Relaxed surfaces of CoNi3Te8 (R-3m)

Miller indices refer to the conventional cell with roughly a = 7.6 Å, c = 18.6 Å. A slab's termination, or an adsorbate's site, needn't be the most stable one. Unless it was free, the lattice is the bulk crystal's, which may come from another functional.

A (01-12) slab (2 Co, 6 Ni and 16 Te atoms), relaxed in r2SCAN with the first 12 atoms held:
24
Lattice="7.4923 0 0 0 7.541 0 0 0 22.4547" pbc="T T F"
Te 1.802 2.043 9.824
Te 1.802 5.498 9.824
Co 3.648 3.771 9.917
Ni 7.395 3.771 9.917
Te 5.495 2.043 10.01
Te 5.495 5.498 10.01
Te 3.756 3.771 12.445
Te 7.211 3.771 12.461
Ni 5.497 1.885 12.574
Ni 5.497 5.656 12.574
Te 3.783 0 12.688
Te 7.238 0 12.704
Te 0.375 0 6.562
Te 3.242 0 6.623
Ni 1.79 1.92 7.336
Ni 1.79 5.621 7.336
Te 0.08 3.771 7.355
Te 3.514 3.771 7.352
Co 7.325 0 15.134
Te 5.511 1.717 15.144
Te 5.511 5.824 15.144
Ni 3.665 0 15.183
Te 1.726 1.419 15.966
Te 1.726 6.122 15.966

A (01-12) slab (2 Co, 6 Ni and 16 Te atoms), relaxed in r2SCAN with the first 6 atoms held:
24
Lattice="7.4923 0 0 0 7.541 0 0 0 24.8737" pbc="T T F"
Te 3.756 3.771 12.429
Te 7.211 3.771 12.445
Ni 5.497 1.885 12.558
Ni 5.497 5.656 12.558
Te 3.783 0 12.672
Te 7.238 0 12.688
Te 3.187 0 7.184
Te 0.099 3.771 7.325
Te 3.467 3.771 7.397
Ni 1.799 1.956 7.531
Ni 1.799 5.585 7.531
Co 3.633 3.771 9.92
Ni 7.417 3.771 9.928
Te 1.803 2.003 9.988
Te 5.496 2.055 10.005
Te 1.803 5.538 9.988
Te 5.496 5.486 10.005
Co 7.329 0 15.147
Te 5.453 1.68 15.141
Te 5.453 5.861 15.141
Ni 3.574 0 15.182
Te 1.756 1.68 15.656
Te 1.756 5.861 15.656
Te 0.541 0 17.589

A (02-21) slab (4 Co, 12 Ni and 32 Te atoms), relaxed in r2SCAN with the first 17 atoms held:
48
Lattice="7.541 0 0 -3.7705 12.3877 0 0 0 27.9561" pbc="T T F"
Te 0 3.418 11.812
Te 3.771 3.546 12.02
Te -2.043 9.564 12.081
Te 2.043 9.564 12.081
Co 3.771 7.856 12.79
Te 2.043 6.149 13.498
Te 5.498 6.149 13.498
Te 3.771 12.166 13.559
Te 0 12.294 13.767
Ni 3.771 4.472 14.397
Ni -1.885 10.666 14.397
Ni 1.885 10.666 14.397
Te 3.771 9.038 15.027
Te 0 9.166 15.235
Te 2.043 2.796 15.296
Te 5.498 2.796 15.296
Co 3.771 1.089 16.004
Te 3.771 0.163 6.696
Te 0 0.902 7.397
Te 0 10.124 8.116
Ni -1.912 11.776 8.138
Ni 1.912 11.776 8.138
Te 1.411 4.16 8.835
Te 6.13 4.16 8.835
Te 3.771 10.271 8.852
Co 0 2.178 9.647
Te 1.744 0.564 10.364
Te 5.797 0.564 10.364
Te 3.771 6.679 10.533
Te 0 6.94 10.807
Ni 1.828 5.115 11.185
Ni 5.713 5.115 11.185
Ni 3.771 11.267 11.194
Te 3.771 5.402 16.746
Te -1.715 11.743 16.733
Te 1.715 11.743 16.733
Te 0 5.598 16.969
Ni 0 10.115 17.545
Ni 1.9 3.91 17.582
Ni 5.641 3.91 17.582
Te 3.771 2.296 18.23
Te 0 2.128 18.313
Ni 0 4.339 19.152
Co 0 6.75 19.17
Te -1.389 8.831 19.216
Te 1.389 8.831 19.216
Te 1.988 5.399 19.925
Te 5.553 5.399 19.925

A (10-11) slab (4 Co, 12 Ni and 32 Te atoms), relaxed in r2SCAN:
48
Lattice="7.4923 0 0 -0.0977 13.033 0 0 0 26.561" pbc="T T F"
Ni 1.696 9.894 7.525
Te 4.147 2.483 8.626
Te 7.022 2.495 8.66
Te -0.051 8.747 8.698
Te 3.535 8.867 8.685
Te 1.796 11.963 8.726
Te 1.787 5.487 8.839
Te 5.575 5.761 8.925
Te 5.48 12.051 8.906
Ni 3.721 4.458 10.188
Co 7.384 4.475 10.188
Ni 1.779 7.668 10.186
Co 3.64 10.939 10.228
Ni 7.377 10.921 10.185
Ni 5.57 1.169 10.317
Te 1.776 3.412 11.527
Te 1.772 9.85 11.56
Te 5.588 3.403 11.657
Te 0.113 6.451 11.713
Te 3.458 6.469 11.68
Te 5.478 10.035 11.664
Te 3.731 12.996 11.721
Te 7.196 12.992 11.699
Ni 1.812 5.346 13.26
Ni 5.485 11.994 13.301
Te 3.566 4.344 14.84
Te 7.184 10.888 14.848
Te 1.807 0.903 14.904
Te 0.101 4.347 14.862
Te 1.819 7.304 14.897
Te 3.839 10.87 14.881
Te 5.619 0.894 15.034
Te 5.524 7.489 15.001
Ni 1.825 3.138 16.244
Co 3.657 6.4 16.333
Ni 7.412 6.419 16.376
Ni 5.518 9.671 16.375
Co -0.087 12.865 16.373
Ni 3.576 12.881 16.373
Te 1.722 11.579 17.636
Te 1.817 5.289 17.655
Te 5.51 11.852 17.722
Te 5.501 5.376 17.835
Te 0.372 1.812 17.901
Te 3.248 1.823 17.935
Te 3.762 8.472 17.876
Te 7.348 8.593 17.863
Ni 5.601 7.445 19.036

A (11-23) slab (4 Co, 12 Ni and 32 Te atoms), relaxed in r2SCAN with the first 17 atoms held:
48
Lattice="7.4923 0 0 -3.6973 12.4979 0 0 0 27.9063" pbc="T T F"
Ni -1.8 11.922 11.94
Te -0.059 10.16 12.625
Te 3.978 10.167 12.639
Te 1.895 3.784 12.725
Te 5.695 3.863 12.893
Co 0.049 2.26 13.544
Ni 3.795 2.26 13.544
Ni -1.8 8.509 13.544
Te 1.895 0.657 14.194
Te 5.695 0.736 14.363
Te -0.086 6.851 14.448
Te 3.952 6.858 14.463
Ni 5.693 5.097 15.147
Te -0.059 3.335 15.832
Te 3.978 3.342 15.846
Te -1.802 9.457 15.932
Te 1.997 9.536 16.1
Te 3.915 7.597 8.013
Te -0.121 7.715 8.066
Te 3.208 4.093 8.669
Ni 1.892 6.205 8.766
Ni 1.942 8.614 8.828
Te 0.406 4.216 8.912
Te -1.778 10.658 9.706
Te 1.875 10.829 9.682
Ni 1.885 2.841 10.405
Co 0.048 9.051 10.377
Ni 3.835 9.054 10.37
Te 1.916 7.431 11.038
Te 0.172 1.2 11.222
Te 3.594 1.202 11.209
Te -1.784 7.526 11.184
Ni 5.694 1.645 16.741
Ni 0.086 7.932 16.71
Co 3.844 7.968 16.787
Te -1.811 6.326 17.385
Te 0.289 12.467 17.686
Te 3.722 12.474 17.657
Te 1.987 6.613 17.833
Ni 2.038 10.724 18.359
Te 4.163 9.378 18.894
Te 5.685 2.613 19.115
Te 0.506 8.777 19.074
Ni 0.032 1.089 19.898
Co 3.891 1.062 19.861
Te 1.98 2.722 20.013
Te 1.993 12.012 20.605
Te 1.976 0.254 21.3

A (12-32) slab (5 Co, 15 Ni and 40 Te atoms), relaxed in r2SCAN with the first 24 atoms held:
60
Lattice="10.6302 0 0 -5.2118 11.8537 0 0 0 27.2258" pbc="T T F"
Te 5.239 1.202 11.738
Ni 2.675 1.176 11.896
Te -2.719 6.979 11.855
Co 5.384 7.103 11.896
Te 2.857 7.227 11.938
Te 0.11 1.15 12.054
Te 5.46 4.802 12.946
Te 2.873 10.503 13.037
Ni 8.024 4.727 13.088
Ni 5.418 10.654 13.088
Te -2.666 10.806 13.139
Te -0.041 4.653 13.229
Te 5.308 8.305 14.122
Te 2.561 2.228 14.238
Co 0.034 2.352 14.279
Te 8.138 2.476 14.321
Ni 2.744 8.279 14.279
Te 0.179 8.253 14.437
Te 0.11 0.051 15.33
Te -2.477 5.752 15.42
Ni 0.069 5.904 15.471
Te 2.614 6.055 15.522
Ni -2.537 11.83 15.471
Te 0.027 11.756 15.612
Te -0.351 10.536 7.268
Te -2.215 7.531 7.696
Te 5.703 2.248 8.382
Ni 0.076 8.211 8.377
Te 2.641 7.917 8.52
Te -0.249 5.746 8.596
Ni 1.59 10.059 8.596
Te 7.918 0.069 9.56
Ni -2.56 5.919 9.59
Te 5.558 5.919 9.644
Te -2.52 11.653 9.597
Co 0.1 11.79 9.555
Ni 3.796 1.903 9.772
Te 0.208 9.508 10.631
Ni 5.399 3.583 10.689
Te 7.946 3.722 10.719
Ni 2.766 9.466 10.714
Te 2.648 3.7 10.829
Te 5.316 9.428 10.838
Te -2.521 9.33 16.214
Te -0.043 3.532 16.519
Ni 8.019 3.533 16.659
Te 5.429 3.61 16.717
Te 2.56 9.366 16.65
Co -0.009 9.459 16.654
Ni 5.294 1.262 17.742
Te 0.215 7.153 17.724
Ni 2.725 7.146 17.77
Te 2.82 0.777 17.874
Te 7.767 1.522 18.23
Te 7.896 5.235 18.573
Te 5.072 7.338 18.674
Co 5.478 4.848 18.827
Te -0.356 10.779 18.759
Te 3.218 5.526 19.684
Te 5.677 2.65 19.87

A (12-32) slab (10 Co, 30 Ni and 80 Te atoms), relaxed in r2SCAN:
120
Lattice="12.9489 0 0 -4.3916 19.4623 0 0 0 26.2772" pbc="T T F"
Te 6.8 17.327 7.118
Te -0.293 17.309 7.182
Te 8.44 8.061 7.531
Te 11.958 1.911 7.707
Te -3.521 16.52 7.84
Te 2.629 11.072 7.863
Te 9.066 1.424 8.175
Te 3.066 15.705 8.345
Te 3.151 1.436 8.446
Te 5.138 6.723 8.405
Co -2.161 18.512 8.456
Co 6.367 8.876 8.627
Te 7.152 11.253 8.645
Te 11.45 5.795 8.671
Ni 2.399 13.346 8.685
Ni 0.271 19.053 8.73
Ni 6.496 19.28 8.657
Ni 10.412 3.473 8.926
Te 10.365 9.502 9.098
Ni 0.94 16.732 9.382
Te 0.266 14.298 9.465
Te 4.156 9.55 9.648
Te 6.512 14.753 9.559
Ni 7.533 17.096 9.568
Te 8.486 4.828 9.702
Te 1.992 4.999 9.736
Ni 9.489 7.152 9.689
Te -4.154 19.416 9.697
Ni 3.113 7.269 9.771
Te 6.694 0.153 9.889
Ni 8.682 10.686 10.623
Co 4.324 15.522 10.578
Te -0.987 17.934 10.578
Te 7.507 8.408 10.745
Te 5.398 17.893 10.675
Ni 4.33 0.968 10.805
Te 0.92 8.005 10.8
Te 9.753 13.061 10.755
Co -0.191 5.716 10.866
Te 3.373 13.225 10.934
Te 5.281 3.339 10.975
Te 11.666 3.456 11.116
Te 2.16 16.374 11.589
Te 6.734 11.786 11.821
Ni 7.615 14.153 11.785
Te 10.617 6.61 11.886
Ni 1.14 14.021 11.855
Te 8.409 16.601 11.863
Te 2.31 1.954 12.008
Ni 3.133 4.367 11.97
Te 4.079 6.694 12.02
Te 0.014 11.719 12.013
Ni 9.491 4.33 12.052
Te 8.406 2.025 12.264
Te 5.478 15.14 12.807
Te 9.7 10.37 12.945
Te 1.048 5.419 13.033
Co -2.111 12.631 13.011
Ni 2.083 7.775 13.139
Te -0.967 14.873 13.064
Ni 6.361 17.506 13.139
Te 5.132 0.676 13.213
Te 3.118 10.13 13.244
Co 6.276 2.918 13.266
Te 7.414 5.18 13.332
Te 11.637 0.41 13.47
Te 8.708 13.525 14.013
Ni 7.623 11.22 14.225
Te 4.151 3.831 14.264
Te 0.087 8.855 14.257
Ni 1.033 11.182 14.307
Te 1.856 13.595 14.27
Ni 3.026 1.528 14.422
Te 6.498 8.939 14.391
Te 4.314 18.41 14.414
Ni 9.5 1.397 14.493
Te 10.38 3.763 14.456
Te -2.386 18.638 14.688
Te 5.448 12.093 15.161
Te 0.792 2.324 15.343
Te -1.115 12.21 15.302
Co 4.357 9.834 15.411
Te 7.362 2.488 15.523
Te 9.608 7.141 15.533
Te 3.246 7.545 15.477
Ni -0.164 14.581 15.472
Te 7.325 17.119 15.602
Co 12.79 0.027 15.699
Ni 8.432 4.864 15.655
Te 0.761 17.077 15.699
Te -2.529 15.396 16.389
Ni 1.053 8.28 16.507
Te 2.174 10.55 16.541
Te 0.009 5.999 16.629
Ni 7.625 8.397 16.588
Te 8.628 10.721 16.575
Te 3.928 15.596 16.58
Te 10.603 0.797 16.718
Ni 5.19 17.916 16.709
Te 3.9 1.252 16.812
Ni -1.166 18.28 16.895
Te 6.749 6.048 17.179
Ni 6.702 12.076 17.351
Ni -0.497 15.959 17.547
Ni 1.767 2.203 17.592
Te 9.962 4.297 17.633
Te 5.665 9.755 17.607
Ni 6.226 15.731 17.621
Co 10.748 6.674 17.65
Te 1.015 14.113 17.831
Co 1.935 16.5 17.821
Te -0.973 8.827 17.872
Te -3.292 19.307 17.933
Te 8.049 14.125 18.102
Te 1.537 4.477 18.414
Te 3.295 18.492 18.437
Te 5.156 13.638 18.571
Te 8.674 7.488 18.746
Te 0.067 17.703 19.095
Te 5.923 17.684 19.159
